Relaxed structures from a DFT study of an adatom of Bi on free-standing monolayer 2H-MoSe2

They can include metastable forms and reference structures, such as a clean host or a free molecule. Learned potentials proposed many of the starting structures, and made any amorphous part.

A slab (BiMo36Se72, charge -1, net moment 2 μB), relaxed in r2SCAN+rVV10:
109
Lattice="19.822 0 0 -9.911 17.1663 0 0 0 19" pbc="T T F"
Se -0.012 1.901 6.494
Se 3.301 1.907 6.484
Se 6.608 1.904 6.483
Se 9.912 1.904 6.483
Se 13.218 1.907 6.483
Se 16.532 1.901 6.495
Se -1.651 4.758 6.502
Se 1.65 4.767 6.484
Se 4.954 4.767 6.482
Se 8.26 4.767 6.481
Se 11.566 4.768 6.483
Se 14.87 4.767 6.485
Se -3.3 7.624 6.493
Se -0.004 7.624 6.492
Se 3.301 7.63 6.483
Se 6.607 7.629 6.48
Se 9.913 7.629 6.481
Se 13.219 7.63 6.484
Se -4.953 10.49 6.488
Se -1.652 10.49 6.489
Se 1.65 10.49 6.487
Se 4.953 10.491 6.482
Se 8.26 10.492 6.48
Se 11.567 10.491 6.482
Se -6.609 13.356 6.489
Se -3.303 13.351 6.488
Se 0 13.351 6.487
Se 3.307 13.357 6.488
Se 6.609 13.354 6.48
Se 9.911 13.354 6.481
Se -8.268 16.218 6.499
Se -4.962 16.212 6.49
Se -1.652 16.211 6.486
Se 1.659 16.213 6.489
Se 4.967 16.219 6.498
Se 8.26 16.228 6.492
Mo 3.301 0.006 8.148
Mo 6.607 -0.001 8.142
Mo 9.912 -0.001 8.142
Mo 13.218 0.006 8.147
Mo 1.65 2.86 8.132
Mo 4.958 2.86 8.138
Mo 8.26 2.861 8.139
Mo 11.562 2.859 8.139
Mo 14.869 2.86 8.131
Mo 3.305 5.724 8.139
Mo 6.609 5.722 8.137
Mo 9.911 5.722 8.138
Mo 13.216 5.724 8.14
Mo -4.954 8.583 8.145
Mo -1.651 8.586 8.149
Mo 1.651 8.583 8.143
Mo 4.956 8.583 8.138
Mo 8.26 8.582 8.136
Mo 11.564 8.583 8.139
Mo -6.607 11.445 8.142
Mo -3.302 11.445 8.145
Mo 0 11.445 8.145
Mo 3.304 11.445 8.141
Mo 6.607 11.443 8.136
Mo 9.913 11.443 8.137
Mo -4.953 14.304 8.146
Mo -1.651 14.304 8.144
Mo 1.65 14.304 8.144
Mo 4.963 14.304 8.145
Mo 8.259 14.308 8.129
Mo 11.557 14.304 8.146
Mo 16.532 0.006 8.169
Mo 19.812 0.007 8.168
Mo 18.173 2.847 8.171
Mo 0.005 5.717 8.15
Mo 16.515 5.717 8.151
Se -0.014 1.898 9.848
Se 3.302 1.914 9.802
Se 6.607 1.908 9.797
Se 9.912 1.907 9.797
Se 13.218 1.913 9.802
Se 16.535 1.897 9.848
Se -1.651 4.772 9.815
Se 1.658 4.763 9.804
Se 4.957 4.768 9.794
Se 8.26 4.77 9.796
Se 11.563 4.768 9.794
Se 14.862 4.762 9.804
Se -3.305 7.627 9.804
Se 0.002 7.627 9.803
Se 3.305 7.629 9.798
Se 6.61 7.629 9.795
Se 9.91 7.629 9.795
Se 13.214 7.628 9.799
Se -4.956 10.491 9.8
Se -1.651 10.494 9.805
Se 1.654 10.49 9.799
Se 4.957 10.491 9.796
Se 8.26 10.49 9.792
Se 11.562 10.491 9.797
Se 6.615 13.35 9.799
Se -6.61 13.352 9.8
Se -3.301 13.351 9.804
Se -0.001 13.351 9.803
Se 3.307 13.352 9.799
Se 9.904 13.35 9.8
Se -8.256 16.21 9.812
Se -4.957 16.215 9.801
Se -1.651 16.213 9.798
Se 1.654 16.214 9.8
Se 4.954 16.21 9.81
Se 8.26 16.231 9.845
Bi 18.168 0.955 12.52

A slab (BiMo36Se72, charge -1, net moment 2 μB), relaxed in HSE06:
109
Lattice="19.6876 0 0 -9.8438 17.05 0 0 0 19" pbc="T T F"
Se 3.278 1.893 6.44
Se 6.562 1.891 6.441
Se 9.845 1.891 6.442
Se 13.129 1.893 6.442
Se 1.638 4.734 6.44
Se 4.92 4.735 6.439
Se 8.204 4.734 6.438
Se 11.487 4.735 6.441
Se 14.769 4.733 6.442
Se -3.278 7.573 6.449
Se -0.003 7.573 6.449
Se 3.278 7.579 6.441
Se 6.562 7.579 6.438
Se 9.846 7.579 6.439
Se 13.129 7.579 6.442
Se -4.92 10.42 6.447
Se -1.64 10.419 6.448
Se 1.639 10.421 6.446
Se 4.92 10.422 6.442
Se 8.204 10.422 6.44
Se 11.487 10.422 6.442
Se -6.565 13.266 6.449
Se -3.281 13.261 6.448
Se 0.001 13.261 6.448
Se 3.284 13.267 6.449
Se 6.564 13.265 6.442
Se 9.844 13.265 6.442
Se -4.927 16.102 6.449
Se -1.64 16.1 6.446
Se 1.647 16.103 6.45
Se -0.014 1.886 6.452
Se 16.421 1.886 6.454
Se -1.64 4.724 6.459
Se -8.213 16.109 6.458
Se 4.933 16.109 6.459
Se 8.203 16.12 6.453
Mo 3.28 0.006 8.098
Mo 6.562 -0.001 8.094
Mo 9.845 -0.001 8.095
Mo 13.127 0.005 8.1
Mo 16.419 0.007 8.123
Mo 19.676 0.007 8.122
Mo 1.637 2.84 8.08
Mo 4.923 2.841 8.089
Mo 8.204 2.841 8.09
Mo 11.485 2.841 8.09
Mo 14.77 2.839 8.082
Mo 18.048 2.828 8.122
Mo 0.005 5.679 8.098
Mo 3.281 5.684 8.088
Mo 6.563 5.683 8.087
Mo 9.844 5.683 8.088
Mo 13.126 5.684 8.09
Mo 16.402 5.679 8.1
Mo -4.921 8.525 8.095
Mo -1.64 8.526 8.098
Mo 1.64 8.525 8.094
Mo 4.922 8.525 8.089
Mo 8.204 8.525 8.087
Mo 11.485 8.525 8.09
Mo -6.562 11.368 8.095
Mo -3.28 11.367 8.098
Mo 0 11.367 8.098
Mo 3.281 11.367 8.094
Mo 6.562 11.367 8.09
Mo 9.845 11.367 8.09
Mo -4.92 14.208 8.098
Mo -1.64 14.207 8.098
Mo 1.64 14.208 8.099
Mo 4.928 14.207 8.099
Mo 8.203 14.213 8.082
Mo 11.479 14.207 8.099
Se 3.277 1.902 9.744
Se 6.561 1.896 9.741
Se 9.845 1.896 9.741
Se 13.13 1.901 9.746
Se 1.645 4.729 9.744
Se 4.922 4.736 9.736
Se 8.203 4.737 9.738
Se 11.485 4.736 9.737
Se 14.763 4.729 9.746
Se -3.282 7.575 9.746
Se 0.002 7.575 9.745
Se 3.282 7.576 9.74
Se 6.564 7.577 9.738
Se 9.843 7.577 9.738
Se 13.125 7.576 9.742
Se -4.923 10.419 9.745
Se -1.64 10.42 9.749
Se 1.642 10.418 9.744
Se 4.924 10.42 9.741
Se 8.204 10.419 9.737
Se 11.483 10.42 9.742
Se -6.565 13.261 9.746
Se -3.28 13.261 9.749
Se 0 13.261 9.749
Se 3.285 13.261 9.746
Se 6.571 13.261 9.746
Se 9.836 13.262 9.745
Se -4.923 16.106 9.745
Se -1.641 16.104 9.744
Se 1.642 16.105 9.746
Se -0.015 1.885 9.792
Se 16.424 1.884 9.794
Se -1.64 4.74 9.755
Se -8.199 16.101 9.755
Se 4.919 16.1 9.756
Se 8.204 16.122 9.793
Bi 18.029 0.947 12.562

A slab (BiMo36Se72, charge -1), relaxed in HSE06:
109
Lattice="19.6876 0 0 -9.8438 17.05 0 0 0 19" pbc="T T F"
Se 0 1.91 6.581
Se 3.277 1.892 6.607
Se 6.562 1.892 6.61
Se 9.844 1.892 6.61
Se 13.129 1.892 6.607
Se 16.406 1.911 6.58
Se -1.641 4.734 6.613
Se 1.638 4.739 6.608
Se 4.92 4.736 6.609
Se 8.203 4.735 6.61
Se 11.487 4.736 6.609
Se 14.768 4.739 6.608
Se -3.28 7.578 6.613
Se -0.002 7.578 6.613
Se 3.278 7.579 6.611
Se 6.561 7.579 6.607
Se 9.846 7.579 6.608
Se 13.128 7.579 6.612
Se -4.92 10.42 6.613
Se -1.641 10.42 6.616
Se 1.639 10.42 6.612
Se 4.917 10.419 6.605
Se 8.203 10.424 6.604
Se 11.489 10.419 6.606
Se -6.563 13.262 6.613
Se -3.281 13.26 6.614
Se 0 13.26 6.613
Se 3.282 13.263 6.612
Se 6.548 13.253 6.577
Se 9.858 13.253 6.578
Se -8.189 16.095 6.58
Se -4.92 16.1 6.609
Se -1.641 16.1 6.614
Se 1.638 16.1 6.608
Se 4.907 16.095 6.58
Se 8.203 16.103 6.601
Mo 0.036 0.02 8.22
Mo 16.37 0.021 8.219
Mo 6.557 11.376 8.247
Mo 9.849 11.375 8.248
Mo 4.936 14.216 8.248
Mo 8.203 14.166 8.217
Mo 11.47 14.216 8.249
Mo 6.561 -0.001 8.261
Mo 9.845 -0.001 8.261
Mo 1.63 2.841 8.251
Mo 4.92 2.841 8.256
Mo 8.203 2.84 8.259
Mo 11.486 2.841 8.256
Mo 14.776 2.842 8.251
Mo 18.047 2.825 8.25
Mo -3.282 5.684 8.26
Mo 0.001 5.683 8.26
Mo 3.28 5.682 8.258
Mo 6.561 5.684 8.257
Mo 9.845 5.684 8.258
Mo 13.126 5.682 8.259
Mo -4.92 8.526 8.263
Mo -1.641 8.524 8.264
Mo 1.639 8.526 8.262
Mo 4.922 8.527 8.257
Mo 8.203 8.526 8.253
Mo 11.484 8.526 8.258
Mo -6.563 11.366 8.259
Mo -3.282 11.367 8.264
Mo 0 11.367 8.264
Mo 3.282 11.366 8.258
Mo -4.921 14.209 8.261
Mo -1.641 14.206 8.264
Mo 1.64 14.209 8.26
Mo -6.568 17.041 8.251
Mo 3.287 17.041 8.251
Se -0.004 1.871 9.908
Se 3.273 1.89 9.901
Se 6.559 1.895 9.908
Se 9.847 1.894 9.908
Se 13.134 1.889 9.901
Se 16.41 1.87 9.908
Se -1.641 4.72 9.903
Se 1.638 4.729 9.907
Se 4.92 4.734 9.907
Se 8.203 4.737 9.907
Se 11.486 4.734 9.907
Se 14.769 4.729 9.908
Se -3.281 7.575 9.913
Se 0 7.575 9.912
Se 3.282 7.578 9.907
Se 6.564 7.581 9.905
Se 9.842 7.581 9.905
Se 13.124 7.578 9.908
Se -4.925 10.421 9.912
Se -1.64 10.419 9.913
Se 1.644 10.421 9.911
Se 4.927 10.426 9.905
Se 8.203 10.429 9.897
Se 11.479 10.425 9.906
Se -6.577 13.269 9.903
Se -3.284 13.262 9.913
Se 0.003 13.262 9.913
Se 3.296 13.269 9.902
Se 6.581 13.275 9.906
Se 9.825 13.275 9.905
Se -8.226 16.111 9.908
Se -4.93 16.104 9.908
Se -1.641 16.104 9.91
Se 1.649 16.104 9.908
Se 4.945 16.111 9.907
Se 8.202 16.101 9.876
Bi 8.198 16.106 12.423

A slab (BiMo36Se72, charge -2, net moment 1 μB), relaxed in r2SCAN+rVV10:
109
Lattice="19.822 0 0 -9.911 17.1663 0 0 0 19" pbc="T T F"
Se 3.301 1.906 6.439
Se 6.608 1.903 6.437
Se 9.915 1.904 6.438
Se 13.221 1.906 6.439
Se 1.65 4.765 6.439
Se 4.955 4.767 6.435
Se 8.261 4.767 6.432
Se 11.569 4.766 6.436
Se 14.873 4.764 6.439
Se -3.298 7.622 6.446
Se -0.001 7.623 6.446
Se 3.302 7.631 6.437
Se 6.608 7.63 6.432
Se 9.915 7.631 6.432
Se 13.22 7.63 6.436
Se -4.951 10.492 6.443
Se -1.65 10.491 6.444
Se 1.653 10.491 6.443
Se 4.956 10.494 6.438
Se 8.261 10.495 6.437
Se 11.567 10.493 6.437
Se -6.61 13.359 6.447
Se -3.302 13.352 6.444
Se 0.004 13.353 6.445
Se 3.31 13.359 6.447
Se 6.61 13.356 6.439
Se 9.912 13.358 6.44
Se -4.96 16.213 6.446
Se -1.65 16.211 6.443
Se 1.662 16.212 6.447
Se -0.01 1.9 6.452
Se 16.534 1.899 6.454
Se -1.65 4.755 6.457
Se -8.269 16.219 6.458
Se 4.97 16.22 6.46
Se 8.261 16.228 6.454
Mo 3.303 0.007 8.103
Mo 6.608 0 8.095
Mo 9.916 0 8.096
Mo 13.219 0.008 8.104
Mo 16.534 0.008 8.128
Mo 19.811 0.008 8.127
Mo 18.173 2.846 8.126
Mo 1.651 2.86 8.087
Mo 4.958 2.86 8.091
Mo 8.261 2.861 8.089
Mo 11.566 2.859 8.091
Mo 14.871 2.859 8.088
Mo 0.007 5.717 8.102
Mo 3.305 5.723 8.09
Mo 6.61 5.723 8.086
Mo 9.912 5.722 8.086
Mo 13.22 5.723 8.09
Mo 16.517 5.715 8.102
Mo -4.953 8.582 8.095
Mo -1.649 8.585 8.099
Mo 1.653 8.582 8.095
Mo 4.958 8.583 8.089
Mo 8.261 8.583 8.087
Mo 11.565 8.584 8.089
Mo -6.607 11.445 8.095
Mo -3.3 11.445 8.098
Mo 0.001 11.445 8.098
Mo 3.307 11.447 8.096
Mo 6.608 11.446 8.091
Mo 9.916 11.446 8.091
Mo -4.952 14.305 8.1
Mo -1.65 14.304 8.099
Mo 1.654 14.305 8.101
Mo 4.965 14.303 8.104
Mo 8.26 14.309 8.088
Mo 11.557 14.305 8.103
Se 6.609 1.909 9.747
Se 9.914 1.91 9.747
Se 4.96 4.77 9.742
Se 8.261 4.771 9.742
Se 11.565 4.769 9.741
Se 3.307 7.628 9.746
Se 6.611 7.628 9.742
Se 9.912 7.629 9.742
Se 13.215 7.629 9.747
Se -4.954 10.49 9.749
Se 1.655 10.489 9.75
Se 4.96 10.49 9.747
Se 8.261 10.49 9.742
Se 11.563 10.489 9.747
Se -1.65 16.215 9.75
Se -0.008 1.902 9.8
Se 3.303 1.915 9.754
Se 13.218 1.915 9.755
Se 16.532 1.901 9.8
Se -1.65 4.772 9.766
Se 1.659 4.763 9.753
Se 14.864 4.763 9.754
Se -3.303 7.626 9.752
Se 0.004 7.627 9.752
Se -1.65 10.492 9.755
Se 6.617 13.349 9.756
Se -6.608 13.352 9.752
Se -3.3 13.35 9.755
Se 0.002 13.352 9.755
Se 3.308 13.352 9.754
Se 9.906 13.351 9.755
Se -8.254 16.211 9.767
Se -4.954 16.216 9.753
Se 1.655 16.215 9.754
Se 4.956 16.212 9.766
Se 8.261 16.226 9.801
Bi 18.169 0.957 12.568

A slab (BiMo36Se72, charge -2, net moment 1 μB), relaxed in HSE06:
109
Lattice="19.6876 0 0 -9.8438 17.05 0 0 0 19" pbc="T T F"
Se -0.014 1.886 6.387
Se 3.276 1.893 6.372
Se 6.561 1.891 6.373
Se 9.846 1.89 6.376
Se 13.132 1.893 6.378
Se 16.42 1.888 6.389
Se -1.641 4.722 6.394
Se 1.635 4.733 6.373
Se 4.919 4.734 6.372
Se 8.206 4.734 6.371
Se 11.487 4.735 6.376
Se 14.769 4.731 6.379
Se -3.28 7.572 6.384
Se -0.005 7.571 6.383
Se 3.279 7.578 6.373
Se 6.562 7.579 6.37
Se 9.846 7.577 6.372
Se 13.129 7.578 6.377
Se -4.92 10.418 6.381
Se -1.64 10.419 6.382
Se 1.638 10.421 6.379
Se 4.92 10.421 6.373
Se 8.204 10.422 6.373
Se 11.486 10.422 6.375
Se -6.565 13.266 6.38
Se -3.282 13.262 6.381
Se 0.001 13.26 6.381
Se 3.286 13.267 6.382
Se 6.564 13.267 6.374
Se 9.843 13.265 6.374
Se -8.216 16.11 6.392
Se -4.929 16.102 6.38
Se -1.639 16.101 6.379
Se 1.648 16.104 6.383
Se 4.935 16.11 6.394
Se 8.203 16.119 6.388
Mo 3.279 0.007 8.028
Mo 6.56 -0.001 8.023
Mo 9.846 -0.001 8.025
Mo 13.128 0.006 8.032
Mo 1.639 2.84 8.014
Mo 4.92 2.839 8.018
Mo 8.203 2.841 8.02
Mo 11.486 2.839 8.023
Mo 14.771 2.839 8.019
Mo 0.005 5.677 8.03
Mo 3.278 5.683 8.018
Mo 6.564 5.683 8.016
Mo 9.843 5.683 8.019
Mo 13.127 5.683 8.024
Mo 16.401 5.678 8.033
Mo -4.921 8.524 8.027
Mo -1.642 8.526 8.03
Mo 1.641 8.523 8.024
Mo 4.922 8.525 8.018
Mo 8.204 8.524 8.017
Mo 11.484 8.525 8.021
Mo -6.563 11.369 8.025
Mo -3.28 11.367 8.028
Mo -0.001 11.367 8.028
Mo 3.282 11.367 8.024
Mo 6.561 11.369 8.019
Mo 9.845 11.369 8.02
Mo -4.923 14.208 8.027
Mo -1.64 14.207 8.027
Mo 1.64 14.208 8.029
Mo 4.93 14.207 8.029
Mo 8.204 14.211 8.016
Mo 11.479 14.205 8.029
Mo 16.421 0.009 8.056
Mo 19.675 0.007 8.053
Mo 18.047 2.826 8.055
Se -0.01 1.887 9.719
Se 3.278 1.901 9.673
Se 6.56 1.896 9.667
Se 9.844 1.894 9.67
Se 13.13 1.9 9.677
Se 16.421 1.887 9.724
Se -1.639 4.739 9.686
Se 1.645 4.73 9.674
Se 4.922 4.735 9.662
Se 8.203 4.737 9.666
Se 11.483 4.736 9.667
Se 14.762 4.729 9.678
Se -3.283 7.575 9.676
Se 0.002 7.574 9.673
Se 3.283 7.575 9.667
Se 6.563 7.577 9.664
Se 9.842 7.577 9.666
Se 13.124 7.577 9.671
Se -4.923 10.419 9.673
Se -1.64 10.421 9.677
Se 1.642 10.418 9.671
Se 4.924 10.418 9.667
Se 8.203 10.419 9.663
Se 11.482 10.421 9.669
Se -6.565 13.262 9.673
Se -3.282 13.262 9.675
Se 0 13.26 9.676
Se 3.286 13.261 9.673
Se 6.57 13.26 9.674
Se 9.837 13.26 9.674
Se -8.2 16.101 9.682
Se -4.924 16.105 9.672
Se -1.641 16.104 9.671
Se 1.642 16.105 9.675
Se 4.92 16.099 9.685
Se 8.205 16.117 9.72
Bi 18.045 0.948 12.63

A slab (BiMo36Se72, charge +1, net moment 2 μB), relaxed in HSE06:
109
Lattice="19.6876 0 0 -9.8438 17.05 0 0 0 19" pbc="T T F"
Se 3.274 1.89 6.542
Se 6.55 1.888 6.536
Se 9.829 1.887 6.532
Se 13.108 1.888 6.536
Se 16.383 1.89 6.542
Se -1.663 4.733 6.542
Se 1.633 4.733 6.542
Se 4.909 4.729 6.541
Se 8.189 4.729 6.532
Se 11.469 4.729 6.531
Se 14.749 4.729 6.541
Se -3.299 7.57 6.536
Se -0.015 7.564 6.542
Se 3.269 7.57 6.536
Se 6.549 7.569 6.532
Se 9.829 7.569 6.53
Se 13.109 7.569 6.531
Se -4.938 10.41 6.532
Se -1.656 10.409 6.533
Se 1.626 10.409 6.533
Se 4.908 10.41 6.532
Se 8.189 10.409 6.532
Se 11.469 10.41 6.532
Se -6.578 13.249 6.535
Se 6.548 13.249 6.536
Se 9.829 13.25 6.541
Se -3.298 13.253 6.533
Se -0.015 13.253 6.532
Se 3.268 13.253 6.533
Se -8.217 16.085 6.541
Se -4.941 16.097 6.541
Se -1.657 16.095 6.533
Se 1.627 16.095 6.533
Se 4.911 16.097 6.541
Se 8.187 16.085 6.542
Se -0.015 1.886 6.585
Mo 4.916 2.833 8.194
Mo 8.191 2.835 8.184
Mo 11.467 2.835 8.184
Mo 14.742 2.833 8.193
Mo 1.663 2.855 8.202
Mo 17.994 2.855 8.202
Mo -0.015 5.669 8.196
Mo 3.27 5.682 8.194
Mo 6.552 5.677 8.186
Mo 9.829 5.676 8.182
Mo 13.106 5.677 8.186
Mo 16.387 5.682 8.193
Mo -1.658 8.517 8.187
Mo 1.629 8.517 8.187
Mo 4.91 8.517 8.185
Mo 8.189 8.516 8.182
Mo 11.469 8.516 8.182
Mo 14.748 8.517 8.184
Mo -3.297 11.358 8.183
Mo -0.015 11.357 8.183
Mo 3.267 11.358 8.183
Mo 6.548 11.355 8.184
Mo 9.829 11.353 8.186
Mo 13.109 11.355 8.184
Mo -4.938 14.197 8.187
Mo -1.656 14.2 8.183
Mo 1.627 14.2 8.183
Mo 4.908 14.197 8.187
Mo 8.184 14.193 8.193
Mo 11.474 14.193 8.193
Mo -6.582 17.044 8.196
Mo -3.295 17.044 8.187
Mo -0.015 17.042 8.183
Mo 3.265 17.044 8.187
Mo 6.552 17.044 8.196
Mo 9.829 16.998 8.201
Se -0.015 1.885 9.774
Se 6.56 1.886 9.84
Se 9.829 1.886 9.835
Se 13.098 1.886 9.839
Se 4.918 4.734 9.84
Se 8.193 4.73 9.835
Se 11.465 4.73 9.835
Se 14.739 4.734 9.84
Se -3.303 7.58 9.84
Se -0.015 7.575 9.838
Se 3.273 7.58 9.84
Se 6.552 7.572 9.836
Se 9.829 7.569 9.833
Se 13.106 7.572 9.835
Se -4.937 10.411 9.834
Se -1.656 10.413 9.835
Se 1.626 10.413 9.835
Se 4.907 10.411 9.835
Se 8.188 10.406 9.835
Se 11.47 10.406 9.835
Se -6.571 13.242 9.839
Se 6.541 13.242 9.84
Se 9.829 13.239 9.84
Se -3.294 13.251 9.835
Se -0.015 13.253 9.833
Se 3.264 13.251 9.835
Se -4.932 16.091 9.838
Se -1.653 16.093 9.835
Se 1.623 16.093 9.835
Se 4.902 16.091 9.838
Se 3.291 1.886 9.851
Se 16.367 1.886 9.851
Se -1.668 4.748 9.851
Se 1.638 4.748 9.851
Se -8.207 16.073 9.85
Se 8.177 16.074 9.85
Bi -0.011 1.856 12.47

A slab (BiMo36Se72, net moment 1 μB), relaxed in HSE06:
109
Lattice="19.6876 0 0 -9.8438 17.05 0 0 0 19" pbc="T T F"
Se -6.554 13.253 6.546
Se 9.835 13.252 6.548
Se -0.002 1.903 6.552
Se 3.283 1.9 6.558
Se 6.561 1.894 6.565
Se 9.843 1.894 6.561
Se 13.125 1.894 6.56
Se 16.407 1.894 6.563
Se -1.641 4.738 6.561
Se 1.641 4.732 6.568
Se 4.922 4.738 6.562
Se 8.202 4.736 6.56
Se 11.484 4.736 6.56
Se 14.766 4.736 6.56
Se -3.28 7.578 6.562
Se 0 7.577 6.563
Se 3.28 7.576 6.563
Se 6.561 7.578 6.562
Se 9.843 7.577 6.559
Se 13.126 7.577 6.559
Se -4.92 10.417 6.56
Se -1.641 10.419 6.562
Se 1.64 10.419 6.564
Se 4.921 10.419 6.562
Se 8.2 10.417 6.56
Se 11.484 10.419 6.56
Se -3.283 13.262 6.566
Se -0.001 13.26 6.564
Se 3.28 13.26 6.563
Se 6.563 13.261 6.565
Se -8.202 16.105 6.582
Se -4.915 16.102 6.56
Se -1.639 16.101 6.562
Se 1.64 16.101 6.563
Se 4.919 16.101 6.561
Se 8.193 16.102 6.555
Mo 3.308 0.019 8.214
Mo 9.844 0 8.212
Mo 13.124 0 8.212
Mo 19.66 0.023 8.205
Mo -1.637 2.844 8.211
Mo 1.639 2.832 8.216
Mo 4.918 2.846 8.213
Mo 8.204 2.842 8.211
Mo 11.484 2.841 8.21
Mo 14.764 2.842 8.21
Mo -3.282 5.683 8.211
Mo -0.002 5.683 8.214
Mo 3.283 5.682 8.214
Mo 6.563 5.683 8.212
Mo 9.843 5.683 8.21
Mo 13.125 5.683 8.209
Mo -4.923 8.524 8.211
Mo -1.641 8.525 8.212
Mo 1.64 8.524 8.213
Mo 4.921 8.525 8.213
Mo 8.203 8.524 8.211
Mo 11.484 8.523 8.209
Mo -6.56 11.369 8.209
Mo -3.282 11.365 8.212
Mo -0.001 11.366 8.213
Mo 3.281 11.366 8.213
Mo 6.562 11.365 8.212
Mo 9.84 11.366 8.209
Mo -4.931 14.209 8.213
Mo -1.64 14.209 8.214
Mo 1.64 14.207 8.213
Mo 4.92 14.209 8.213
Mo 8.21 14.211 8.209
Mo 11.488 14.169 8.193
Mo -3.277 17.046 8.213
Mo 6.558 17.047 8.212
Se -8.205 16.099 9.819
Se -0.004 1.892 9.871
Se 3.285 1.898 9.872
Se 6.564 1.896 9.861
Se 9.844 1.895 9.861
Se 13.125 1.895 9.861
Se 16.405 1.896 9.86
Se -1.642 4.736 9.863
Se 1.639 4.732 9.863
Se 4.924 4.738 9.864
Se 8.204 4.737 9.861
Se 11.484 4.736 9.86
Se 14.764 4.736 9.861
Se -3.283 7.577 9.861
Se -0.001 7.577 9.863
Se 3.281 7.577 9.864
Se 6.563 7.577 9.862
Se 9.845 7.578 9.86
Se 13.124 7.577 9.86
Se -4.924 10.418 9.861
Se -1.642 10.419 9.863
Se 1.64 10.419 9.863
Se 4.922 10.419 9.863
Se 8.204 10.418 9.861
Se 11.484 10.418 9.858
Se -6.571 13.26 9.866
Se -3.287 13.261 9.861
Se -0.001 13.26 9.864
Se 3.281 13.26 9.864
Se 6.567 13.262 9.859
Se 9.851 13.258 9.862
Se -4.914 16.103 9.869
Se -1.637 16.102 9.865
Se 1.641 16.103 9.862
Se 4.919 16.103 9.863
Se 8.197 16.106 9.864
Bi -8.164 16.133 12.454

A slab (BiMo36Se72, net moment 3 μB), relaxed in HSE06:
109
Lattice="19.6876 0 0 -9.8438 17.05 0 0 0 19" pbc="T T F"
Se -0.002 1.893 6.198
Se 3.281 1.893 6.192
Se 6.563 1.894 6.191
Se 9.844 1.894 6.191
Se 13.125 1.893 6.192
Se 16.408 1.893 6.198
Se -1.641 4.733 6.197
Se 1.64 4.736 6.192
Se 4.922 4.736 6.191
Se 8.203 4.735 6.19
Se 11.485 4.736 6.191
Se 14.766 4.736 6.192
Se -3.281 7.576 6.193
Se 0 7.576 6.193
Se 3.281 7.578 6.191
Se 6.562 7.578 6.19
Se 9.844 7.578 6.19
Se 13.126 7.578 6.191
Se -4.922 10.419 6.192
Se -1.641 10.419 6.193
Se 1.64 10.419 6.192
Se 4.921 10.419 6.191
Se 8.203 10.419 6.191
Se 11.485 10.419 6.191
Se -6.563 13.262 6.193
Se -3.281 13.261 6.193
Se 0 13.261 6.193
Se 3.282 13.262 6.193
Se 6.562 13.261 6.192
Se 9.844 13.261 6.192
Se -8.206 16.104 6.197
Se -4.923 16.103 6.193
Se -1.641 16.102 6.192
Se 1.642 16.103 6.193
Se 4.925 16.104 6.197
Se 8.203 16.104 6.198
Mo 3.281 0 7.844
Mo 6.563 0 7.842
Mo 9.844 0 7.842
Mo 13.125 0 7.844
Mo 1.643 2.843 7.842
Mo 4.923 2.841 7.841
Mo 8.203 2.841 7.841
Mo 11.484 2.841 7.841
Mo 14.764 2.842 7.842
Mo -3.282 5.683 7.844
Mo 0.001 5.683 7.844
Mo 3.282 5.684 7.841
Mo 6.563 5.683 7.84
Mo 9.844 5.683 7.84
Mo 13.125 5.684 7.841
Mo -4.922 8.525 7.842
Mo -1.641 8.525 7.843
Mo 1.641 8.525 7.842
Mo 4.922 8.525 7.841
Mo 8.203 8.524 7.84
Mo 11.485 8.525 7.841
Mo -6.563 11.366 7.842
Mo -3.281 11.366 7.842
Mo 0 11.366 7.842
Mo 3.281 11.366 7.842
Mo 6.562 11.366 7.841
Mo 9.844 11.366 7.841
Mo -8.204 14.208 7.844
Mo -4.922 14.208 7.843
Mo -1.641 14.208 7.843
Mo 1.641 14.208 7.843
Mo 4.923 14.208 7.844
Mo 8.203 14.206 7.842
Mo -0.001 0 7.85
Mo 16.407 0 7.85
Mo -1.641 2.841 7.85
Se 0.004 1.896 9.498
Se 3.283 1.896 9.493
Se 6.563 1.895 9.491
Se 9.843 1.895 9.491
Se 13.123 1.896 9.493
Se 16.403 1.896 9.498
Se -1.641 4.738 9.497
Se 1.643 4.737 9.493
Se 4.923 4.736 9.491
Se 8.203 4.736 9.49
Se 11.484 4.736 9.491
Se 14.764 4.737 9.493
Se -3.282 7.578 9.493
Se 0.001 7.578 9.493
Se 3.282 7.578 9.491
Se 6.563 7.577 9.49
Se 9.844 7.577 9.49
Se 13.124 7.578 9.491
Se -4.922 10.419 9.492
Se -1.641 10.419 9.493
Se 1.641 10.419 9.492
Se 4.922 10.418 9.491
Se 8.203 10.418 9.491
Se 11.484 10.418 9.491
Se -6.562 13.26 9.493
Se -3.281 13.261 9.493
Se 0 13.261 9.493
Se 3.281 13.26 9.493
Se 6.563 13.258 9.493
Se 9.844 13.258 9.493
Se -8.201 16.101 9.497
Se -4.921 16.103 9.493
Se -1.641 16.103 9.492
Se 1.64 16.103 9.493
Se 4.92 16.101 9.497
Se 8.203 16.098 9.498
Bi 18.048 0.944 12.81
